Relaxed point defects in GaAsTe (Pnma)

Each is one defect in a periodic cell, named by the atoms that it adds and removes. Nearby atoms may have rearranged, and its site needn't be the most stable one. Unless it was free, the lattice is the bulk crystal's, which may come from another functional.

One Ga vacancy (As16Ga15Te16, charge -1), loosely relaxed in r2SCAN+rVV10:
47
Lattice="7.2611 -7.8855 0 7.2611 7.8855 0 0 0 11.5467" pbc="T T T"
Ga 8.513 -3.004 0.692
As 10.94 -2.836 0.729
Ga 8.457 0.92 0.781
As 3.169 1.345 0.848
Ga 8.413 4.943 0.8
As 3.596 -2.908 0.921
As 10.895 0.962 0.889
Te 7.882 -5.484 1.464
Te 7 2.883 1.81
Te 7.043 6.909 1.757
Te 7.058 -1.104 1.852
Te 3.404 -0.965 3.978
Te 10.677 -0.977 3.98
Te 10.684 2.971 3.956
Te 3.392 2.975 4.052
As 7.234 -2.987 4.933
As 7.231 0.984 4.914
As 7.256 4.922 4.857
As 7.242 -6.872 4.99
Ga 4.817 -2.939 5.036
Ga 12.079 1.001 5.041
Ga 4.844 4.945 5.019
Ga 4.816 0.994 5.053
Ga 2.41 -0.969 6.514
Ga 9.674 -0.966 6.494
As 7.246 2.968 6.542
Ga 9.663 2.982 6.489
Ga 9.678 -4.899 6.59
As 7.251 -1.005 6.554
As 7.248 6.869 6.57
As 7.244 -4.929 6.67
Te 3.811 -2.942 7.573
Te 11.121 -2.904 7.566
Te 3.85 0.988 7.582
Te 11.052 1.021 7.552
Te 7.425 -6.976 9.329
Te 7.312 -2.897 9.795
Te 7.427 0.929 9.812
Te 7.473 4.874 9.788
As 3.616 3.085 10.65
As 11.002 -0.881 10.679
Ga 6.299 -5.151 10.765
Ga 13.459 -0.873 10.789
Ga 6.043 2.929 10.841
Ga 5.892 -0.934 10.947
As 3.423 -0.849 10.858
As 11.098 2.946 10.858

One Ga vacancy (As16Ga15Te16, charge -3), relaxed in r2SCAN+rVV10:
47
Lattice="7.2611 -7.8855 0 7.2611 7.8855 0 0 0 11.5467" pbc="T T T"
Ga 8.428 -3.083 0.823
As 10.868 -3.004 0.845
Ga 8.41 0.999 0.756
As 10.845 0.99 0.831
Ga 8.437 5.066 0.849
As 3.617 -2.927 0.856
As 3.97 0.997 0.883
Te 7.01 -5.006 1.805
Te 7.054 -1.012 1.774
Te 7.033 3.002 1.767
Te 7.084 7.05 1.812
Te 3.397 -0.996 3.941
Te 10.696 -0.979 3.945
Te 3.346 2.946 3.965
Te 10.699 2.956 3.954
As 7.24 4.934 4.844
As 7.253 -2.958 4.908
As 7.225 0.992 4.894
As 7.256 -6.885 4.971
Ga 4.837 -2.943 5.003
Ga 4.795 0.989 4.992
Ga 12.1 0.986 5.034
Ga 4.821 4.903 4.969
Ga 9.673 -4.912 6.528
Ga 2.411 -0.996 6.477
Ga 9.677 -0.981 6.457
As 7.253 2.972 6.534
Ga 9.669 2.963 6.456
As 7.248 -4.916 6.65
As 7.257 -0.984 6.553
As 7.249 6.865 6.578
Te 3.826 -2.959 7.541
Te 11.12 -2.935 7.528
Te 3.83 0.979 7.538
Te 11.047 0.996 7.545
Te 7.342 -6.918 9.517
Te 7.535 -3.031 9.781
Te 7.44 0.975 9.767
Te 7.554 4.988 9.806
Ga 6.043 -1.047 10.8
As 10.949 -1.015 10.768
As 3.628 -0.907 10.829
As 3.635 2.887 10.802
Ga 6.05 3 10.779
As 10.946 2.983 10.758
Ga 6.145 -5.044 10.86
Ga 13.408 -0.89 10.886

One Ga vacancy (As16Ga15Te16, charge -2, atomic moments summing to 0.5 μB), loosely relaxed in r2SCAN+rVV10:
47
Lattice="7.2611 -7.8855 0 7.2611 7.8855 0 0 0 11.5467" pbc="T T T"
Ga 8.445 -3.065 0.811
As 3.641 -2.956 0.837
As 3.639 0.982 0.798
Ga 8.462 0.994 0.784
Ga 8.454 5.046 0.807
As 10.892 -2.962 0.854
As 10.89 0.992 0.855
Te 7.133 -5.047 1.777
Te 7.069 -0.997 1.807
Te 7.067 2.986 1.803
Te 7.167 7.047 1.781
Te 10.674 -0.98 3.95
Te 3.385 -0.994 3.971
Te 3.372 2.949 3.974
Te 10.682 2.954 3.953
As 7.239 -2.954 4.893
As 7.213 0.994 4.914
As 7.238 4.937 4.868
As 7.246 -6.893 4.974
Ga 4.825 -2.952 4.998
Ga 4.791 0.985 5.02
Ga 12.088 0.984 5.023
Ga 4.821 4.919 4.978
Ga 9.652 -4.908 6.516
Ga 2.396 -0.993 6.507
Ga 9.661 -0.976 6.469
Ga 9.662 2.963 6.468
As 7.228 -4.913 6.624
As 7.243 -0.992 6.554
As 7.245 2.973 6.552
As 7.233 6.87 6.592
Te 3.829 -2.96 7.539
Te 11.093 -2.935 7.527
Te 11.048 0.993 7.539
Te 3.809 0.993 7.551
Te 7.378 -6.912 9.471
Te 7.482 -2.992 9.796
Te 7.475 0.981 9.786
Te 7.473 4.948 9.797
As 3.646 -0.962 10.75
Ga 6.079 -1.01 10.837
As 10.981 -0.983 10.769
As 3.638 2.943 10.76
Ga 6.073 2.97 10.837
As 10.982 2.951 10.751
Ga 6.18 -5.071 10.86
Ga 13.438 -0.855 10.876

One As vacancy (As15Ga16Te16, charge -1), relaxed in r2SCAN+rVV10:
47
Lattice="7.2611 -7.8855 0 7.2611 7.8855 0 0 0 11.5467" pbc="T T T"
Ga 1.223 0.987 0.703
Ga 8.481 -2.96 0.759
As 3.644 0.981 0.835
Ga 8.49 0.989 0.754
As 10.917 0.988 0.784
Ga 8.489 4.938 0.771
As 3.656 -2.965 0.857
As 10.902 -2.949 0.867
Te 7.069 -4.946 1.784
Te 7.088 -0.982 1.821
Te 7.082 2.958 1.821
Te 7.078 6.925 1.807
Te 3.268 -0.999 3.894
Te 3.264 2.938 3.891
Te 11.002 -0.807 4.064
Te 11.033 2.758 4.08
As 7.144 0.977 4.862
As 7.176 4.845 4.936
Ga 4.744 -2.892 5.004
As 7.174 -2.875 4.96
Ga 4.699 0.974 4.965
Ga 4.74 4.85 4.971
Ga 12.953 0.99 5.624
Ga 9.443 -4.963 6.39
Ga 2.167 -0.933 6.377
Ga 9.775 -0.889 6.431
Ga 9.767 2.861 6.429
As 7.318 -0.885 6.546
As 7.313 2.861 6.53
As 7.029 6.745 6.549
As 7.043 -4.777 6.57
Te 10.953 -3.035 7.477
Te 3.652 -2.868 7.488
Te 3.656 0.988 7.465
Te 11.114 0.99 7.746
Te 7.485 -6.913 9.72
Te 7.518 -2.947 9.767
Te 7.491 0.986 9.775
Te 7.512 4.916 9.784
As 3.675 -0.995 10.74
As 10.918 -1.01 10.707
As 3.671 2.974 10.749
As 10.925 2.99 10.702
Ga 6.089 -4.924 10.784
Ga 6.098 -0.993 10.836
Ga 13.342 -0.996 10.807
Ga 6.093 2.96 10.84

One As vacancy (As15Ga16Te16, charge -3), relaxed in r2SCAN+rVV10:
47
Lattice="7.2611 -7.8855 0 7.2611 7.8855 0 0 0 11.5467" pbc="T T T"
Ga 1.187 0.983 0.717
Ga 8.47 -2.946 0.81
As 3.614 0.974 0.826
Ga 8.479 0.994 0.789
As 10.911 0.991 0.826
Ga 8.471 4.942 0.786
As 3.636 -2.961 0.862
As 10.903 -2.941 0.917
Te 7.044 -4.945 1.822
Te 7.041 6.915 1.828
Te 7.039 -0.964 1.851
Te 7.084 2.97 1.874
Te 3.319 -0.983 3.944
Te 10.709 -0.943 3.885
Te 3.334 2.936 3.937
Te 10.649 2.887 3.897
Ga 4.731 -3.02 4.926
As 7.17 -2.901 4.949
As 7.157 0.986 4.913
Ga 4.754 4.954 4.939
Ga 4.726 0.974 5.016
As 7.19 4.863 4.992
Ga 13.271 0.962 5.136
Ga 9.772 -0.858 6.365
Ga 9.759 2.85 6.387
Ga 9.487 -4.886 6.46
Ga 2.23 -1.002 6.474
As 7.313 -0.927 6.534
As 7.119 -4.704 6.642
As 7.307 2.876 6.567
As 7.132 6.695 6.653
Te 3.766 -2.942 7.474
Te 11.023 -2.944 7.476
Te 3.668 1.002 7.514
Te 11.192 1.001 7.563
Te 7.446 -6.912 9.732
Te 7.55 -2.969 9.803
Te 7.489 0.983 9.805
Te 7.501 4.904 9.802
As 3.67 -1.001 10.718
As 10.9 -1.003 10.739
As 10.917 2.975 10.715
Ga 6.081 -4.921 10.819
Ga 13.323 -1.006 10.824
As 3.656 2.98 10.764
Ga 6.096 -1.011 10.852
Ga 6.078 2.961 10.901

One As vacancy (As15Ga16Te16, charge -2, atomic moments summing to 0.6 μB), relaxed in r2SCAN+rVV10:
47
Lattice="7.2611 -7.8855 0 7.2611 7.8855 0 0 0 11.5467" pbc="T T T"
Ga 1.212 0.986 0.707
Ga 8.48 -2.951 0.802
As 3.634 0.978 0.814
Ga 8.481 0.99 0.752
As 10.907 0.989 0.809
Ga 8.482 4.933 0.781
As 3.646 -2.963 0.857
As 10.905 -2.95 0.89
Te 7.069 -4.947 1.815
Te 7.063 -0.968 1.829
Te 7.076 2.956 1.833
Te 7.076 6.922 1.826
Te 3.307 -0.979 3.924
Te 10.776 -0.908 3.934
Te 3.309 2.924 3.926
Te 10.795 2.843 3.953
As 7.157 0.981 4.912
Ga 4.733 4.919 4.943
Ga 4.733 -2.966 4.955
As 7.168 -2.878 4.957
Ga 4.72 0.974 5.011
As 7.173 4.842 4.951
Ga 13.15 0.994 5.444
Ga 9.476 -4.921 6.433
Ga 2.21 -0.98 6.423
Ga 9.771 -0.874 6.384
Ga 9.766 2.857 6.392
As 7.093 -4.711 6.625
As 7.313 -0.914 6.558
As 7.311 2.882 6.558
As 7.091 6.689 6.602
Te 10.992 -2.98 7.476
Te 3.718 -2.917 7.483
Te 3.653 0.989 7.503
Te 11.161 0.994 7.633
Te 7.457 -6.911 9.731
Te 7.542 -2.955 9.799
Te 7.476 0.985 9.773
Te 7.51 4.918 9.796
As 3.671 -1.002 10.72
As 10.913 -1.007 10.725
As 3.665 2.978 10.743
As 10.923 2.98 10.709
Ga 6.086 -4.915 10.812
Ga 6.092 -0.999 10.839
Ga 13.334 -1.001 10.829
Ga 6.082 2.962 10.855

One Te vacancy (As16Ga16Te15, charge +2), relaxed in r2SCAN+rVV10:
47
Lattice="7.2611 -7.8855 0 7.2611 7.8855 0 0 0 11.5467" pbc="T T T"
Ga 8.489 -2.884 0.717
Ga 8.468 4.881 0.715
As 10.922 -2.977 0.774
As 3.642 -2.944 0.781
As 3.764 0.986 0.764
Ga 8.383 0.997 0.755
As 10.802 0.987 0.887
Ga 1.428 1.005 1.32
Te 6.989 -0.991 1.758
Te 6.979 2.983 1.753
Te 7.074 6.91 1.815
Te 7.096 -4.888 1.863
Te 10.674 -1.006 3.943
Te 10.672 2.958 3.947
Te 3.448 -0.995 3.954
Te 3.447 2.949 3.958
As 7.271 -6.904 4.907
As 7.269 -2.977 4.943
As 7.28 0.982 4.94
As 7.277 4.937 4.939
Ga 4.846 -2.985 5.007
Ga 4.855 0.977 5.01
Ga 12.1 0.978 4.952
Ga 4.851 4.94 5.005
Ga 9.716 -4.931 6.496
Ga 2.455 -0.981 6.492
Ga 9.726 -0.977 6.495
Ga 9.722 2.95 6.498
As 7.294 -4.967 6.571
As 7.302 -0.994 6.582
As 7.299 2.96 6.58
As 7.295 6.926 6.569
Te 3.866 -2.952 7.543
Te 11.132 -2.954 7.543
Te 3.863 0.986 7.544
Te 11.175 0.989 7.51
Te 7.494 0.978 9.719
Te 7.45 5.041 9.748
Te 7.45 -3.082 9.765
As 3.597 -0.984 10.656
Ga 6.041 -0.98 10.744
As 10.785 -0.873 10.691
Ga 6.04 2.946 10.731
As 10.797 2.858 10.699
As 3.593 2.956 10.652
Ga 13.102 -1.274 11.033
Ga 5.85 -4.636 11.077

One Te vacancy (As16Ga16Te15, charge -2), loosely relaxed in r2SCAN+rVV10:
47
Lattice="7.2611 -7.8855 0 7.2611 7.8855 0 0 0 11.5467" pbc="T T T"
Ga 8.461 -3.042 0.56
As 10.896 -2.939 0.742
Ga 1.01 0.691 0.714
As 3.484 0.922 0.725
Ga 8.413 0.95 0.718
As 3.52 -2.947 0.811
Ga 8.321 5.039 0.847
As 10.823 1.072 0.883
Te 7.062 -5.017 1.592
Te 7.029 -1.093 1.708
Te 6.963 2.918 1.736
Te 7.056 6.822 2.312
Te 3.499 -0.978 3.988
Te 10.685 -0.998 4.011
Te 3.459 2.958 3.997
Te 10.657 2.97 4.018
As 7.277 -6.863 4.908
As 7.278 -2.988 4.981
As 7.288 1.009 5.026
Ga 12.108 0.997 5.022
As 7.29 4.965 4.978
Ga 4.855 -2.971 5.063
Ga 4.872 0.998 5.065
Ga 4.869 4.934 5.064
Ga 9.717 -4.909 6.532
Ga 2.463 -0.965 6.503
Ga 9.713 -0.977 6.544
As 7.298 -4.946 6.638
As 7.294 -1.006 6.642
Ga 9.687 2.956 6.573
As 7.306 6.975 6.594
As 7.281 2.93 6.715
Te 3.849 -2.944 7.581
Te 11.129 -2.942 7.595
Te 3.857 0.999 7.595
Te 11.149 0.994 7.569
Te 7.394 -3.111 9.641
Te 7.451 0.951 9.732
Te 7.392 5.169 9.854
Ga 5.974 -5.437 10.473
Ga 6.049 -1.102 10.715
As 3.613 -1.043 10.665
As 3.603 2.952 10.652
Ga 6.052 3.032 10.721
As 11.209 -0.818 10.786
Ga 13.668 -0.245 10.808
As 10.748 3.005 10.75

One Te vacancy (As16Ga16Te15, charge +1, atomic moments summing to 0.6 μB), relaxed in r2SCAN+rVV10:
47
Lattice="7.2611 -7.8855 0 7.2611 7.8855 0 0 0 11.5467" pbc="T T T"
Ga 8.369 1.007 0.746
Ga 8.442 4.965 0.746
As 10.888 -2.981 0.78
As 3.622 -2.929 0.756
Ga 8.448 -2.943 0.762
As 3.861 0.984 0.763
As 10.791 0.995 0.851
Te 6.977 -0.988 1.73
Te 6.985 3.007 1.731
Te 7.014 -4.928 1.819
Te 7.019 6.964 1.771
Ga 1.68 1.013 2.035
Te 3.443 -1.016 3.94
Te 10.665 -1.011 3.926
Te 3.434 2.948 3.932
Te 10.666 2.955 3.93
As 7.264 -6.905 4.873
As 7.277 -2.975 4.916
As 7.273 0.975 4.911
Ga 12.088 0.972 4.936
As 7.288 4.937 4.896
Ga 4.857 -3.004 4.998
Ga 4.847 0.97 4.98
Ga 4.862 4.944 4.981
As 7.297 -4.964 6.544
Ga 9.72 -4.939 6.48
Ga 2.458 -0.984 6.481
Ga 9.72 -0.983 6.478
Ga 9.71 2.946 6.477
As 7.287 2.959 6.55
As 7.297 6.917 6.536
As 7.296 -0.994 6.565
Te 3.86 -2.962 7.528
Te 11.14 -2.96 7.515
Te 3.874 0.984 7.524
Te 11.165 0.985 7.497
Te 7.475 0.986 9.714
Te 7.461 5.062 9.74
Te 7.481 -3.103 9.758
As 3.595 -0.953 10.661
Ga 6.035 -0.998 10.721
As 10.764 -0.902 10.689
As 3.588 2.941 10.677
As 10.795 2.891 10.679
Ga 6.03 2.967 10.727
Ga 13.097 -1.276 11.037
Ga 5.867 -4.655 11.059

One Te vacancy (As16Ga16Te15, charge -1, atomic moments summing to 0.6 μB), relaxed in r2SCAN+rVV10:
47
Lattice="7.2611 -7.8855 0 7.2611 7.8855 0 0 0 11.5467" pbc="T T T"
Ga 8.451 -3 0.626
As 3.454 0.952 0.639
As 10.889 -2.94 0.741
Ga 0.998 0.826 0.669
Ga 8.358 0.961 0.731
As 3.564 -2.951 0.807
Ga 8.373 4.989 0.795
As 10.766 1.028 0.925
Te 6.977 -1.065 1.72
Te 6.939 2.951 1.731
Te 7.097 -4.963 1.77
Te 7.038 6.848 2.117
Te 3.483 -0.979 3.976
Te 10.693 -1.002 3.997
Te 3.468 2.953 3.994
Te 10.675 2.967 3.992
As 7.292 -6.881 4.904
Ga 4.86 -2.965 5.039
As 7.286 -2.982 4.971
As 7.287 0.995 5.008
Ga 12.121 0.992 5.003
As 7.289 4.946 4.983
Ga 4.868 0.988 5.062
Ga 4.866 4.93 5.06
Ga 9.729 -4.915 6.528
Ga 2.471 -0.976 6.5
Ga 9.732 -0.973 6.537
Ga 9.728 2.957 6.546
As 7.306 -4.957 6.61
As 7.312 -1.004 6.634
As 7.313 6.955 6.595
As 7.31 2.953 6.671
Te 3.876 -2.945 7.568
Te 11.133 -2.943 7.592
Te 3.86 0.992 7.596
Te 11.18 0.994 7.554
Te 7.385 -3.176 9.715
Te 7.448 0.966 9.73
Te 7.411 5.19 9.833
As 3.597 -1.064 10.616
As 3.601 2.995 10.594
Ga 6.04 -5.402 10.741
Ga 6.035 -1.097 10.71
Ga 6.045 3.052 10.711
As 11.091 -0.835 10.787
As 10.819 2.937 10.788
Ga 13.559 -0.379 10.929

One interstitial Ga atom (As16Ga17Te16, charge +1), loosely relaxed in r2SCAN+rVV10:
49
Lattice="7.2611 -7.8855 0 7.2611 7.8855 0 0 0 11.5467" pbc="T T T"
As 10.805 -2.95 0.571
Ga 8.566 0.913 0.633
Ga 1.277 1.085 0.623
Ga 8.381 -2.94 0.654
Ga 8.511 4.947 0.714
As 3.668 -2.94 0.831
As 3.678 1.009 0.8
As 10.976 0.976 0.81
Te 7.06 -4.921 1.743
Te 7.06 -0.957 1.746
Te 7.133 2.896 1.692
Te 7.123 6.987 1.696
Ga 5.249 4.913 2.623
Te 3.387 -1.002 3.991
Te 10.656 2.914 3.99
Te 10.647 -1.035 4.11
Te 3.379 2.99 4.11
As 7.249 -2.988 4.942
As 7.242 0.98 4.934
As 7.259 -6.923 4.999
Ga 4.821 -2.986 5.01
Ga 4.822 0.968 5.015
Ga 12.095 0.968 5.059
As 7.157 4.927 5.053
Ga 4.753 4.926 5.408
Ga 2.449 -1.001 6.543
Ga 9.682 2.954 6.526
As 7.231 -4.937 6.624
As 7.191 -1 6.572
As 7.261 2.899 6.645
Ga 9.655 -4.954 6.682
Ga 9.614 -0.966 6.671
As 7.287 6.926 6.692
Te 3.863 -2.98 7.561
Te 3.898 0.964 7.58
Te 11.11 0.992 7.598
Te 10.957 -2.948 7.831
Te 7.508 -6.857 9.663
Te 7.434 -2.951 9.675
Te 7.55 0.949 9.678
Te 7.577 4.928 9.704
As 10.978 -0.895 10.613
As 3.714 2.891 10.594
As 3.648 -0.971 10.716
Ga 6.07 -0.966 10.748
Ga 13.408 -0.976 10.694
Ga 6.151 2.948 10.694
As 10.905 2.973 10.729
Ga 6.061 -4.929 10.753

One interstitial Ga atom (As16Ga17Te16, charge +3), relaxed in r2SCAN+rVV10:
49
Lattice="7.2611 -7.8855 0 7.2611 7.8855 0 0 0 11.5467" pbc="T T T"
Ga 8.52 -2.93 0.34
As 10.907 -2.946 0.689
Ga 1.292 0.968 0.787
As 3.715 1.013 0.844
Ga 8.547 1.038 0.823
Ga 8.482 4.939 0.757
As 3.66 -2.955 0.872
As 10.976 0.964 0.855
Te 7.157 -4.848 1.728
Te 7.11 -1.021 1.725
Te 7.049 2.974 1.807
Te 7.043 6.931 1.763
Ga 8.424 -2.907 3.349
Te 3.282 -0.997 3.912
Te 10.548 2.892 3.93
Te 10.533 -1.076 3.961
Te 3.334 2.979 3.977
As 7.198 -6.947 4.91
As 7.161 1.003 4.896
As 7.187 4.935 4.93
Ga 4.551 -2.98 5.01
Ga 4.741 0.885 5.015
Ga 12.044 1.077 5.068
Ga 4.778 4.917 5.058
As 6.964 -2.966 5.333
Ga 9.682 -4.952 6.548
Ga 2.346 -0.978 6.498
Ga 9.661 -0.992 6.544
Ga 9.581 2.924 6.509
As 7.158 2.951 6.56
As 7.194 6.889 6.588
As 7.245 -5.087 6.705
As 7.228 -0.852 6.695
Te 3.818 0.942 7.542
Te 3.713 -2.974 7.562
Te 11.061 -2.961 7.584
Te 11.068 0.996 7.554
Te 7.419 -2.95 9.489
Te 7.542 4.922 9.745
Te 7.586 -6.891 9.768
Te 7.601 0.987 9.821
Ga 6.087 -4.925 10.627
Ga 6.07 -0.978 10.628
As 10.96 -0.921 10.658
As 3.709 2.907 10.651
As 3.663 -0.996 10.781
Ga 13.38 -0.982 10.754
Ga 6.123 2.962 10.791
As 10.948 2.953 10.792

One interstitial Ga atom (As16Ga17Te16, charge -1), relaxed in r2SCAN+rVV10:
49
Lattice="7.2611 -7.8855 0 7.2611 7.8855 0 0 0 11.5467" pbc="T T T"
As 10.482 -2.94 0.516
Ga 8.088 -2.885 0.618
Ga 1.089 1.049 0.625
As 3.615 -2.871 0.734
As 10.842 0.924 0.729
As 3.487 1.095 0.687
Ga 8.471 4.911 0.742
Ga 8.424 0.971 0.763
Ga 5.599 4.164 1.621
Te 6.867 -4.938 1.712
Te 6.819 -0.896 1.749
Te 6.909 6.907 1.661
Te 7.873 2.895 2.395
Te 10.774 -1.006 4.001
Te 11.01 2.939 4.038
Ga 5.214 4.854 3.96
Te 3.479 -1.054 4.084
Te 3.392 2.901 4.106
As 7.328 0.933 4.95
As 7.433 -6.947 5.045
As 7.447 4.981 5.012
As 7.4 -2.936 5.058
Ga 12.281 0.898 5.074
Ga 4.896 0.951 5.053
Ga 4.991 -2.945 5.182
Ga 9.79 2.911 6.459
Ga 9.898 -1.097 6.569
Ga 2.497 -0.993 6.625
As 7.367 2.939 6.554
As 7.428 -4.947 6.677
Ga 9.874 -4.861 6.675
As 7.471 -0.971 6.685
As 7.33 6.871 6.711
Te 3.868 -3.009 7.639
Te 3.988 0.957 7.623
Te 11.214 0.975 7.566
Te 11.234 -2.959 7.751
Te 7.206 -2.845 9.622
Te 7.341 -6.835 9.659
Te 7.498 4.953 9.74
Te 7.28 1.246 9.919
As 3.31 3.004 10.417
As 10.783 -0.934 10.511
Ga 13.224 -0.989 10.632
As 3.494 -0.906 10.634
Ga 5.896 -4.884 10.703
Ga 5.898 -0.834 10.725
As 10.745 2.972 10.687
Ga 5.734 3.239 10.848

One interstitial Ga atom (As16Ga17Te16, charge -2, atomic moments summing to 0.5 μB), relaxed in r2SCAN+rVV10:
49
Lattice="7.2611 -7.8855 0 7.2611 7.8855 0 0 0 11.5467" pbc="T T T"
As 10.506 -2.941 0.512
As 3.645 -2.869 0.706
Ga 8.101 -2.881 0.651
As 10.85 0.916 0.719
Ga 1.111 1.065 0.678
As 3.531 1.133 0.687
Ga 8.498 4.941 0.735
Ga 8.43 0.983 0.765
Ga 5.619 4.171 1.585
Te 6.909 6.879 1.645
Te 6.829 -4.919 1.715
Te 6.807 -0.866 1.745
Te 7.917 2.94 2.379
Ga 5.192 4.822 3.928
Te 10.75 -1.02 4.017
Te 3.466 -1.06 4.081
Te 3.319 2.899 4.106
Te 11.008 2.921 4.057
As 7.319 0.945 4.945
Ga 4.876 0.97 5.027
As 7.427 4.971 5.02
As 7.427 -6.957 5.064
As 7.385 -2.943 5.061
Ga 12.273 0.878 5.091
Ga 4.977 -2.947 5.18
Ga 9.782 2.91 6.471
Ga 9.863 -1.087 6.584
Ga 2.494 -0.99 6.629
As 7.361 2.932 6.561
As 7.396 -4.95 6.689
Ga 9.846 -4.865 6.673
As 7.429 -0.957 6.684
As 7.326 6.864 6.727
Te 3.868 -3.008 7.641
Te 3.997 0.967 7.609
Te 11.194 0.97 7.589
Te 11.209 -2.961 7.748
Te 7.225 -2.85 9.638
Te 7.392 -6.826 9.677
Te 7.533 4.936 9.741
Te 7.318 1.214 9.894
As 3.302 3.012 10.412
As 10.789 -0.944 10.507
Ga 13.248 -0.994 10.609
As 3.508 -0.87 10.635
Ga 5.914 -4.894 10.688
Ga 5.908 -0.835 10.723
As 10.764 2.965 10.673
Ga 5.741 3.189 10.844

One interstitial As atom (As17Ga16Te16, charge +1), relaxed in r2SCAN+rVV10:
49
Lattice="7.2611 -7.8855 0 7.2611 7.8855 0 0 0 11.5467" pbc="T T T"
As 11.092 -3.313 0.604
Ga 8.683 -3.032 0.623
Ga 1.346 1.028 0.635
Ga 8.58 4.893 0.643
As 3.765 -2.819 0.731
As 3.781 0.933 0.736
Ga 8.721 1.074 0.773
As 11.006 1.882 1.242
As 11.712 -0.432 1.303
Te 7.192 -4.906 1.736
Te 7.398 -1.004 1.749
Te 7.11 2.985 1.714
Te 7.226 6.954 1.77
Te 3.275 -1.02 3.995
Te 3.265 2.919 3.998
Te 10.402 -1.007 4.205
Te 10.383 2.962 4.243
As 7.022 -6.916 4.982
As 7.085 -2.958 5.039
Ga 4.695 0.958 5.036
As 7.071 4.876 5.016
Ga 4.666 -2.977 5.12
As 7.116 0.966 5.055
Ga 4.65 4.895 5.074
Ga 11.865 0.982 5.178
Ga 9.533 -4.971 6.527
Ga 2.267 -1.007 6.522
As 7.108 -4.962 6.649
As 7.099 6.874 6.624
As 7.059 -0.998 6.72
Ga 9.497 -0.997 6.735
As 7.056 2.931 6.709
Ga 9.502 2.957 6.755
Te 10.954 -3.017 7.618
Te 3.702 0.951 7.554
Te 3.717 -2.923 7.658
Te 10.978 0.971 7.723
Te 7.667 4.812 9.644
Te 7.561 -6.899 9.671
Te 7.641 -2.98 9.674
Te 7.81 0.915 9.775
Ga 13.513 -1.093 10.519
As 3.829 2.709 10.512
As 11.119 -1.345 10.634
As 3.866 -0.952 10.625
As 11.049 3.146 10.642
Ga 6.248 2.824 10.691
Ga 6.203 -4.887 10.754
Ga 6.302 -0.995 10.808

One interstitial As atom (As17Ga16Te16, charge +3), relaxed in r2SCAN+rVV10:
49
Lattice="7.2611 -7.8855 0 7.2611 7.8855 0 0 0 11.5467" pbc="T T T"
Ga 8.375 -2.984 0.204
As 10.75 -2.947 0.704
Ga 1.232 0.982 0.81
As 3.659 1.008 0.827
Ga 8.487 1.006 0.849
Ga 8.447 4.947 0.786
As 3.622 -2.949 0.889
As 10.911 0.974 0.863
Te 7.043 -4.836 1.716
Te 7.038 -1.067 1.724
Te 7.005 2.964 1.815
Te 7.003 6.928 1.807
As 8.579 -2.919 3.147
Te 10.638 -0.988 4.05
Te 3.352 -0.948 3.951
Te 3.396 2.922 4.034
Te 10.606 2.905 3.952
As 7.271 -6.956 4.893
As 7.253 1.021 4.924
Ga 4.634 -2.959 4.977
As 7.24 4.912 4.956
Ga 4.84 0.896 5.102
Ga 12.119 1.078 5.087
Ga 4.822 4.905 5.068
As 7.083 -2.947 5.199
Ga 2.392 -0.969 6.522
Ga 9.66 2.938 6.538
As 7.304 -5.062 6.608
Ga 9.741 -4.942 6.584
Ga 9.745 -0.967 6.607
As 7.238 2.946 6.611
As 7.236 6.885 6.594
As 7.306 -0.864 6.651
Te 3.814 -2.95 7.537
Te 11.121 -2.957 7.619
Te 3.848 0.956 7.61
Te 11.158 1.025 7.598
Te 7.289 -2.994 9.384
Te 7.515 -6.909 9.799
Te 7.536 0.973 9.827
Te 7.505 4.926 9.777
Ga 5.926 -4.966 10.504
Ga 5.988 -1.002 10.516
As 10.899 -0.919 10.672
As 3.647 2.909 10.653
As 3.596 -1 10.769
Ga 13.321 -1.012 10.809
Ga 6.071 2.968 10.814
As 10.793 2.972 10.798

One interstitial As atom (As17Ga16Te16, charge -1), loosely relaxed in r2SCAN+rVV10:
49
Lattice="7.2611 -7.8855 0 7.2611 7.8855 0 0 0 11.5467" pbc="T T T"
As 3.775 -2.997 0.702
Ga 8.511 -2.939 0.695
Ga 8.503 0.941 0.706
Ga 1.361 1.032 0.669
As 3.77 1.002 0.716
Ga 8.631 4.855 0.654
As 10.948 -2.975 0.809
As 10.942 0.977 0.808
Te 6.937 -1.008 1.584
Te 7.136 -4.946 1.743
Te 7.131 2.963 1.741
Te 7.378 6.876 1.748
As 11.888 -0.981 3.412
Te 9.418 -0.818 3.877
Te 3.326 -1 4.007
Te 10.622 2.857 3.968
Te 3.315 3.069 3.971
Ga 12.244 0.912 4.874
Ga 4.952 5.006 4.871
As 7.392 -6.81 5.032
Ga 4.689 -3.023 5.042
Ga 4.627 1.047 5.048
As 7.368 4.84 5.021
As 7.09 -2.97 5.066
As 7.026 1.004 5.063
Ga 9.663 -4.805 6.531
Ga 9.472 -0.928 6.483
Ga 9.68 2.858 6.512
Ga 2.405 -0.984 6.567
As 7.256 6.896 6.591
As 7.254 -4.914 6.707
As 7.024 -0.985 6.731
As 7.26 2.938 6.7
Te 11.126 -2.795 7.37
Te 11.168 0.882 7.408
Te 3.756 -3.007 7.599
Te 3.734 1.055 7.61
Te 7.578 -6.941 9.715
Te 7.57 -2.991 9.674
Te 7.571 0.984 9.679
Te 7.57 4.926 9.704
As 3.671 -0.992 10.602
Ga 6.099 -1.005 10.601
As 11.01 2.903 10.627
As 3.732 2.993 10.642
Ga 6.167 -4.971 10.742
As 11.034 -0.999 10.726
Ga 6.155 2.959 10.74
Ga 13.454 -1.003 10.857
